Relaxed surfaces of AsTa29N50 (Cm)

Miller indices refer to the conventional cell with roughly a = 10.3 Å, b = 19.2 Å, c = 10.3 Å, beta = 89.9°. A slab's termination, or an adsorbate's site, needn't be the most stable one. Unless it was free, the lattice is the bulk crystal's, which may come from another functional.

A (010) slab (2 As, 100 N and 58 Ta atoms), relaxed in r2SCAN with the first 80 atoms held:
160
Lattice="10.2635 0 0 -0.0129 10.3254 0 0 0 33.2251" pbc="T T F"
Ta 8.896 3.214 11.947
Ta 8.288 0.016 12.022
N 7.145 1.852 12
N 0.494 3.803 12.004
N 7.853 5.097 12.01
Ta 8.914 7.133 12.031
N 9.796 8.962 12.022
N 2.462 0.02 12.091
N 9.806 1.358 12.055
Ta 1.385 1.968 12.103
N 3.2 3.33 12.09
Ta 2.037 5.149 12.076
N 0.501 6.511 12.078
N 3.169 6.954 12.085
Ta 1.376 8.342 12.052
N 7.122 8.518 12.072
N 7.594 0.02 13.949
Ta 6.517 1.968 13.936
N 8.332 3.33 13.949
Ta 3.156 0.016 14.017
N 4.675 1.358 13.984
N 2.013 1.852 14.039
N 5.625 3.803 14.035
N 2.722 5.097 14.029
Ta 7.168 5.149 13.963
N 5.632 6.511 13.961
N 8.301 6.954 13.954
Ta 3.783 7.133 14.008
Ta 6.508 8.342 13.987
N 1.991 8.518 13.967
N 4.664 8.962 14.017
Ta 3.764 3.214 14.092
Ta 8.264 10.31 15.828
N 9.756 1.368 15.92
N 7.09 1.796 15.88
Ta 8.832 3.217 15.888
N 7.878 5.147 15.872
N 0.468 6.523 15.897
N 3.107 7.006 15.871
Ta 8.909 7.144 15.854
Ta 1.403 8.367 15.889
N 7.152 8.526 15.891
N 9.794 8.973 15.865
N 2.442 10.292 15.903
Ta 1.336 1.974 15.98
N 0.453 3.802 15.966
Ta 1.979 5.176 15.958
N 3.21 3.345 16.139
N 5.609 6.477 17.086
Ta 3.115 0.004 17.838
N 4.639 1.488 17.838
N 1.813 1.606 17.838
Ta 6.601 1.686 17.838
As 4.167 3.293 17.838
N 7.966 3.348 17.838
Ta 7.166 5.318 17.838
N 2.587 5.373 17.838
N 8.314 6.911 17.838
Ta 3.735 7.086 17.838
Ta 6.444 8.312 17.838
N 2.022 8.477 17.838
N 4.676 9.006 17.838
N 7.525 10.288 17.838
N 5.609 6.477 18.589
N 3.21 3.345 19.536
Ta 1.336 1.974 19.695
N 0.453 3.802 19.709
Ta 1.979 5.176 19.718
N 9.756 1.368 19.756
N 7.09 1.796 19.796
Ta 8.832 3.217 19.787
N 7.878 5.147 19.803
N 0.468 6.523 19.779
N 3.107 7.006 19.804
Ta 8.909 7.144 19.821
Ta 1.403 8.367 19.787
N 7.152 8.526 19.784
N 9.794 8.973 19.81
N 2.442 10.292 19.772
Ta 8.264 10.31 19.847
N 0.497 6.512 7.424
N 7.223 1.634 8.119
As 8.654 2.894 8.087
N 2.552 3.405 8.098
N 7.724 5.496 8.134
N 9.892 9.035 8.091
N 9.9 1.52 8.171
N 3.147 6.915 8.182
N 7.265 8.545 8.181
N 2.367 10.241 8.221
Ta 1.555 1.686 8.324
Ta 2.042 5.377 8.31
Ta 8.793 7.072 8.269
Ta 1.398 8.336 8.282
Ta 8.286 10.226 8.357
N 0.447 6.489 8.924
N 8.299 3.345 9.946
N 5.555 3.8 9.944
Ta 7.161 5.178 9.941
Ta 6.493 2.005 10
N 4.634 1.38 10.06
Ta 3.691 3.219 10.11
N 5.624 6.536 10.094
Ta 3.799 7.125 10.134
Ta 6.542 8.343 10.1
N 7.643 10.301 10.148
N 1.961 1.777 10.173
N 2.725 5.155 10.173
N 8.284 7.017 10.16
N 1.997 8.495 10.16
N 4.675 8.966 10.168
Ta 3.156 10.271 10.165
Ta 3.735 3.221 21.535
Ta 3.146 0.03 21.639
N 4.665 1.355 21.635
N 2.003 1.844 21.649
N 5.605 3.806 21.593
N 4.671 8.972 21.642
N 7.613 -0.001 21.75
Ta 6.482 1.99 21.689
N 8.323 3.343 21.729
N 2.718 5.1 21.659
Ta 7.14 5.182 21.662
N 5.626 6.528 21.678
N 8.326 6.963 21.732
Ta 3.78 7.16 21.652
Ta 6.521 8.359 21.666
N 1.961 8.515 21.746
N 3.235 3.293 23.546
N 2.523 0.018 23.575
N 7.047 1.852 23.632
N 7.751 5.155 23.601
N 3.24 6.987 23.597
N 7.123 8.457 23.611
Ta 8.281 0.009 23.743
N 9.768 1.394 23.734
Ta 1.405 1.966 23.696
Ta 8.911 3.223 23.741
N 0.515 3.816 23.706
Ta 2.055 5.16 23.682
N 0.547 6.546 23.734
Ta 1.393 8.372 23.73
Ta 8.913 7.12 23.762
N 9.796 8.977 23.77
N 4.742 9.002 25.266
Ta 3.204 0.011 25.375
Ta 3.691 3.234 25.388
N 5.568 3.837 25.419
Ta 7.116 5.159 25.418
Ta 3.754 7.173 25.427
Ta 6.591 8.402 25.44
N 2.115 1.786 25.523
Ta 6.548 2.009 25.461
N 2.885 5.137 25.501
N 8.156 3.423 25.638
N 8.197 6.914 25.573
N 2.192 8.577 25.64
N 7.41 10.314 25.557
N 4.71 1.404 25.834
N 5.591 6.603 25.898

A (010) slab (2 As, 100 N and 58 Ta atoms), relaxed in r2SCAN:
160
Lattice="10.2635 0 0 -0.0129 10.3254 0 0 0 32.3397" pbc="T T F"
N 0.449 6.564 7.204
N 9.839 1.409 7.25
N 3.019 3.421 7.417
N 3.069 6.926 7.444
N 7.275 8.593 7.361
N 2.294 10.293 7.453
Ta 8.315 0.029 7.643
N 7.29 1.836 7.613
Ta 1.395 2.003 7.58
N 8.038 5.07 7.631
Ta 1.982 5.17 7.643
Ta 8.854 7.174 7.581
Ta 1.436 8.376 7.593
N 9.851 8.993 7.642
N 0.452 3.822 7.771
Ta 8.843 3.232 7.885
Ta 3.773 7.137 9.244
Ta 3.121 10.306 9.234
N 4.584 1.395 9.297
Ta 3.698 3.223 9.305
N 5.644 6.56 9.27
Ta 6.549 8.4 9.263
N 4.656 8.982 9.262
N 1.902 1.805 9.402
Ta 6.458 1.969 9.418
N 5.599 3.804 9.414
N 2.676 5.162 9.429
Ta 7.103 5.199 9.406
N 8.319 7.092 9.382
N 1.982 8.479 9.42
N 7.691 10.253 9.441
N 8.361 3.296 9.78
N 0.474 6.474 10.641
N 6.91 1.553 11.321
N 2.865 3.336 11.327
N 7.711 5.396 11.318
N 3.194 6.899 11.34
N 7.126 8.479 11.317
N 2.406 10.275 11.336
N 9.789 1.472 11.418
Ta 1.485 1.667 11.398
As 9.329 3.278 11.447
Ta 2.038 5.323 11.401
Ta 8.866 7.092 11.377
Ta 1.319 8.302 11.389
N 9.816 8.998 11.402
Ta 8.241 10.311 11.401
N 0.473 6.472 12.141
N 8.323 3.334 13.053
Ta 6.467 1.958 13.175
N 5.585 3.792 13.187
Ta 7.106 5.169 13.199
N 4.622 1.361 13.277
N 1.961 1.794 13.322
Ta 3.707 3.209 13.278
N 2.752 5.134 13.333
N 5.596 6.513 13.274
N 8.225 7.002 13.32
Ta 3.776 7.134 13.323
Ta 6.529 8.354 13.267
N 2.027 8.519 13.314
N 4.66 8.963 13.32
N 7.559 10.283 13.298
Ta 3.141 10.295 13.357
N 7.141 1.845 15.141
Ta 8.888 3.204 15.125
N 7.842 5.089 15.148
N 2.46 0.017 15.238
Ta 8.283 0.004 15.185
N 9.803 1.348 15.216
N 3.199 3.323 15.24
N 0.489 3.793 15.16
Ta 2.033 5.14 15.245
N 0.495 6.502 15.242
N 3.165 6.942 15.235
Ta 8.907 7.125 15.188
Ta 1.373 8.329 15.22
N 7.118 8.509 15.214
N 9.792 8.953 15.177
Ta 1.381 1.96 15.274
N 7.592 0.017 17.101
N 4.671 1.348 17.123
Ta 6.513 1.96 17.066
N 8.331 3.323 17.1
Ta 7.165 5.14 17.095
N 5.627 6.502 17.098
N 8.297 6.942 17.105
Ta 6.505 8.329 17.12
N 1.987 8.509 17.125
Ta 3.151 0.004 17.155
N 2.01 1.845 17.199
Ta 3.756 3.204 17.215
N 5.621 3.793 17.179
N 2.711 5.089 17.192
Ta 3.775 7.125 17.152
N 4.661 8.953 17.163
N 7.093 1.794 19.018
N 7.883 5.134 19.007
N 3.094 7.002 19.02
Ta 8.908 7.134 19.017
N 7.159 8.519 19.026
N 9.792 8.963 19.02
N 2.427 10.283 19.042
Ta 8.272 10.295 18.982
N 9.753 1.361 19.062
Ta 8.839 3.209 19.061
Ta 1.974 5.169 19.141
N 0.464 6.513 19.065
Ta 1.398 8.354 19.072
Ta 1.335 1.958 19.165
N 0.453 3.792 19.152
N 3.191 3.334 19.287
N 5.605 6.472 20.198
N 4.657 1.472 20.922
Ta 6.617 1.667 20.942
As 4.197 3.278 20.892
Ta 7.17 5.323 20.939
N 4.684 8.998 20.938
Ta 3.109 10.311 20.939
N 1.778 1.553 21.019
N 7.997 3.336 21.013
N 2.579 5.396 21.022
N 8.325 6.899 20.999
Ta 3.734 7.092 20.963
Ta 6.45 8.302 20.951
N 1.995 8.479 21.023
N 7.538 10.275 21.004
N 5.606 6.474 21.699
N 3.229 3.296 22.56
N 7.034 1.805 22.938
Ta 1.327 1.969 22.921
N 0.467 3.804 22.926
Ta 1.971 5.199 22.934
N 7.807 5.162 22.911
N 7.114 8.479 22.92
N 2.56 10.253 22.898
N 9.716 1.395 23.043
Ta 8.829 3.223 23.035
N 3.187 7.092 22.958
N 0.513 6.56 23.07
Ta 8.905 7.137 23.096
Ta 1.417 8.4 23.077
N 9.788 8.982 23.077
Ta 8.252 10.306 23.105
Ta 3.712 3.232 24.454
N 5.584 3.822 24.569
Ta 3.183 0.029 24.697
N 2.158 1.836 24.727
N 2.906 5.07 24.708
Ta 7.114 5.17 24.697
Ta 6.567 8.376 24.747
N 4.719 8.993 24.698
Ta 6.527 2.003 24.76
Ta 3.722 7.174 24.759
N 8.151 3.421 24.922
N 8.201 6.926 24.896
N 7.426 10.293 24.886
N 2.143 8.593 24.979
N 4.707 1.409 25.09
N 5.581 6.564 25.136

A (130) slab (2 As, 100 N and 58 Ta atoms), relaxed in r2SCAN with the first 64 atoms held:
160
Lattice="10.3254 0 0 0.0193 18.1622 0 0 0 27.2122" pbc="T T F"
N 10.302 12.758 11.548
Ta 3.219 5.288 11.642
Ta 7.145 5.201 11.656
N 8.515 1.363 11.832
N 3.354 11.989 11.751
N 1.85 1.388 11.901
N 7.015 12.214 11.926
Ta 8.316 8.341 12.031
N 8.974 4.454 12.136
Ta 1.691 8.215 12.109
N 1.368 4.523 12.157
N 6.483 9.45 12.223
N 5.093 0.779 12.27
Ta 5.322 7.732 12.411
Ta 0.012 0.41 12.487
N 10.291 7.422 12.605
N 3.801 3.731 12.708
N 6.523 3.679 12.658
N 3.351 7.057 12.834
Ta 7.148 18.029 12.817
N 1.863 14.119 12.895
N 8.528 14.169 12.948
Ta 3.228 18.094 12.876
N 6.913 6.758 13.021
Ta 8.365 2.88 13.149
Ta 1.972 2.992 13.187
N 5.106 13.521 13.282
N 1.371 17.266 13.266
N 8.976 17.284 13.294
Ta 5.174 2.432 13.511
Ta 0.025 13.164 13.519
N 10.289 2.006 13.714
Ta 3.222 12.605 13.78
N 6.524 16.437 13.758
N 3.815 16.485 13.815
Ta 7.141 12.63 13.864
N 7.002 1.428 14.038
N 1.8 8.839 14.028
N 8.53 8.773 14.056
Ta 1.979 15.678 14.203
Ta 8.353 15.706 14.245
N 3.341 1.486 14.317
N 8.97 11.876 14.325
N 1.365 11.893 14.353
N 5.15 8.172 14.455
Ta 5.159 15.137 14.574
Ta 10.313 7.863 14.701
N 3.808 11.057 14.816
N 0.03 14.774 14.784
Ta 3.219 7.356 14.946
N 6.517 11.088 14.885
N 1.604 3.574 15.014
Ta 7.145 7.306 15.019
N 8.474 3.389 15.13
N 3.338 14.146 15.178
N 6.963 14.171 15.168
Ta 8.346 10.33 15.328
N 5.369 2.914 15.427
N 1.368 6.559 15.409
Ta 1.973 10.356 15.372
N 8.974 6.547 15.48
Ta 10.325 2.472 15.704
Ta 5.152 9.786 15.697
N 3.801 5.717 15.881
N 1.809 4.413 7.448
N 8.511 4.422 7.448
N 5.145 3.822 7.926
Ta 10.319 3.714 8.128
N 3.679 6.742 8.225
N 6.641 6.738 8.224
Ta 3.235 3.175 8.421
Ta 7.063 3.169 8.389
N 1.823 17.339 8.618
N 8.551 17.34 8.593
N 1.321 2.279 8.826
N 8.989 2.264 8.763
Ta 2.123 5.901 8.798
Ta 8.187 5.893 8.815
Ta 5.163 5.731 8.902
N 5.161 16.754 9.07
N 6.512 1.512 9.344
Ta 10.342 16.615 9.304
N 3.795 1.51 9.36
N 10.327 5.144 9.382
N 1.643 11.991 9.596
Ta 3.216 16.113 9.594
Ta 7.123 16.118 9.567
N 8.527 11.977 9.693
Ta 1.957 0.812 9.84
Ta 8.353 0.814 9.79
N 3.19 4.53 9.776
N 7.101 4.504 9.754
N 5.49 11.584 9.912
N 1.331 15.192 10.017
N 9.012 15.216 10.008
Ta 5.141 0.255 10.212
N 3.791 14.319 10.298
As 2.9 10.78 10.361
Ta 10.235 11.27 10.387
N 6.546 14.387 10.359
N 0.029 18.071 10.527
N 1.775 6.753 10.632
Ta 7.055 10.778 10.612
N 8.526 6.672 10.675
Ta 2.01 13.616 10.832
N 6.446 8.686 10.942
Ta 8.334 13.676 10.903
N 3.338 17.417 10.95
N 6.989 17.452 10.891
N 5.153 6.049 11.011
N 1.476 9.832 11.149
N 9.061 9.756 11.075
Ta 5.178 13.042 11.124
Ta 10.293 5.751 11.323
N 6.496 5.757 15.887
N 0.012 9.452 16.049
N 1.757 16.302 16.112
Ta 7.126 1.973 16.152
N 8.518 16.233 16.174
Ta 1.896 4.827 16.318
N 6.466 0.046 16.428
As 3.3 1.684 16.364
Ta 8.396 4.81 16.395
N 3.342 8.846 16.38
N 6.953 8.838 16.394
N 5.155 15.633 16.54
N 1.491 1.231 16.597
N 8.983 1.177 16.564
Ta 5.192 4.339 16.605
Ta 10.29 15.244 16.778
N 10.295 4.202 16.917
N 3.337 3.422 17.079
Ta 3.227 14.817 17.128
Ta 7.12 14.703 17.176
N 8.396 11.018 17.274
N 1.944 11.08 17.278
N 6.976 3.693 17.394
Ta 1.695 17.61 17.466
Ta 8.356 17.684 17.457
N 8.968 13.984 17.625
N 5.147 10.394 17.672
Ta 5.334 17.174 17.749
N 6.551 0.752 17.764
N 1.381 14.158 17.765
N 10.257 16.987 18.019
Ta 3.028 9.712 18.225
Ta 7.299 9.663 18.227
Ta 10.326 9.831 18.15
N 6.497 13.289 18.248
N 3.834 13.354 18.18
N 3.372 16.807 18.232
N 6.924 16.339 18.442
Ta 1.931 12.447 18.619
Ta 8.432 12.359 18.63
N 1.498 8.837 18.825
N 8.848 8.808 18.816
Ta 5.167 11.865 18.881
N 10.333 11.751 19.118
N 6.962 11.142 19.58
N 3.344 11.211 19.579

A (111) slab (2 As, 100 N and 58 Ta atoms), relaxed in r2SCAN with the first 80 atoms held:
160
Lattice="10.9173 0 0 4.8183 13.7285 0 0 0 30.1381" pbc="T T F"
Ta 12.483 12.533 11.717
N 7.254 3.771 11.814
N 11.869 10.604 11.82
N 2.681 3.058 11.877
N 12.107 5.198 11.913
N 14.604 12.357 11.952
N 8.243 0.773 12.177
N 3.845 7.041 12.194
N 3.586 0.106 12.277
Ta 3.135 5.117 12.304
Ta 10.294 0.743 12.537
N 9.024 9.356 12.509
Ta 11.056 9.057 12.666
Ta 8.248 7.297 12.793
Ta 4.008 1.992 12.901
N 10.024 2.842 12.925
N 10.315 6.886 13.062
Ta 5.114 11.288 13.138
N 4.337 9.416 13.176
N 5.994 1.888 13.291
N 7.094 11.076 13.326
N 11.35 2.376 13.457
N 4.488 4.147 13.531
N 7.323 5.789 13.621
N 11.797 12.637 13.627
N 5.58 13.296 13.553
Ta 6.534 3.901 13.732
N 12.471 8.481 13.881
Ta 7.564 13.22 13.921
Ta 3.417 7.906 13.98
Ta 7.385 0.803 14.241
N 2.396 5.834 14.263
As 11.365 5.843 14.333
Ta 8.468 10.079 14.47
N 3.18 1.369 14.555
N 7.725 8.197 14.583
N 9.416 0.71 14.701
N 10.462 9.94 14.704
N 7.885 2.898 14.879
N 8.965 12.136 14.889
Ta 9.955 2.575 14.989
N 4.362 11.415 15.022
N 4.813 7.002 15.195
Ta 10.938 11.997 15.278
Ta 3.943 4.977 15.441
Ta 6.816 6.681 15.386
Ta 4.788 13.302 15.644
N 5.975 4.597 15.698
N 11.143 6.926 15.835
Ta 11.859 8.928 15.802
N 6.566 0.196 15.875
N 6.75 13.21 16.037
N 13.877 8.742 16.072
N 11.355 1.68 16.269
N 3.118 3.433 16.309
N 12.367 10.95 16.306
N 7.753 10.231 16.389
Ta 2.456 1.501 16.472
N 8.263 5.875 16.567
Ta 14.378 10.789 16.656
N 9.579 3.591 16.818
Ta 7.451 3.79 16.79
Ta 10.221 5.635 17.007
Ta 8.159 12.123 17.006
Ta 4.295 7.712 17.172
N 14.811 12.722 17.247
N 3.61 5.809 17.307
N 10.121 12.034 17.3
N 6.321 7.516 17.389
N 4.881 9.738 17.626
N 3.858 0.537 17.651
N 6.634 2.23 17.683
N 11.119 9.008 17.718
Ta 5.909 0.311 17.788
N 11.719 4.662 17.952
Ta 6.859 9.635 18.011
Ta 2.787 4.264 18.145
Ta 10.892 2.582 18.169
N 1.922 2.188 18.448
Ta 11.562 11 18.36
As 6.082 11.686 7.474
N 7.8 11.651 7.557
N 4.165 3.961 8.215
N 10.845 10.276 8.705
Ta 8.979 10.669 8.777
N 5.256 12.722 8.805
Ta 5.049 5.464 9.082
N 6.987 5.454 9.155
N 3.049 0.782 9.275
Ta 1.201 1.001 9.272
N 1.418 2.934 9.446
N 7.957 9.175 9.44
N 7.868 2.506 9.615
N 5.196 7.436 9.574
Ta 3.477 3.057 9.738
N 13.079 11.866 9.828
Ta 7.19 7.442 9.924
N 3.393 9.615 10.05
Ta 12.267 10.001 9.981
Ta 14.963 11.582 10.115
Ta 8.222 4.269 10.217
N 10.194 4.455 10.396
N 8.61 11.634 10.432
Ta 9.19 13.7 10.541
N 4.222 4.823 10.647
N 11.086 13.485 10.72
N 4.874 1.979 10.778
N 11.471 8.143 10.839
N 8.694 6.579 10.941
N 0.414 1.082 10.995
Ta 6.902 1.847 11.101
Ta 10.701 6.345 11.148
N 5.62 10.628 11.134
Ta 4.631 8.58 11.213
Ta 11.55 3.295 11.389
Ta 7.56 10.225 11.37
N 6.714 8.21 11.671
Ta 7.63 6.514 18.515
N 7.217 11.575 18.614
N 7.211 4.558 18.727
N 9.793 6.406 18.735
N 13.584 10.817 18.697
N 12.14 12.985 18.796
N 8.216 8.494 19.028
Ta 14.105 12.806 19.012
N 3.568 7.882 19.084
N 9.991 1.118 19.15
N 4.2 3.347 19.32
Ta 10.292 8.465 19.396
Ta 3.524 1.313 19.533
Ta 6.443 2.929 19.725
N 9.95 10.576 19.669
N 5.374 1.053 19.759
Ta 11.316 5.369 19.774
Ta 3.969 9.78 19.825
N 10.452 3.654 20.134
N 2.312 5.094 20.056
N 5.984 9.693 20.169
N 6.612 6.776 20.26
N 11.287 10.164 20.28
N 4.524 11.994 20.282
Ta 6.454 11.67 20.378
N 11.625 7.237 20.46
N 7.146 13.723 20.642
Ta 2.699 7.351 20.714
Ta 9.692 2.05 20.836
N 7.828 2.267 20.855
Ta 3.767 4.128 21.059
Ta 7.287 8.485 21.155
N 13.998 9.103 21.342
N 5.737 4.122 21.397
N 9.293 8.615 21.53
Ta 9.617 10.405 21.598
N 2.912 2.49 21.729
N 7.826 11.009 21.722
N 3.945 6.147 21.792
Ta 5.854 6.074 21.857
Ta 1.863 1.004 22.167
N 10.972 1.371 22.194
N 6.664 7.63 22.714
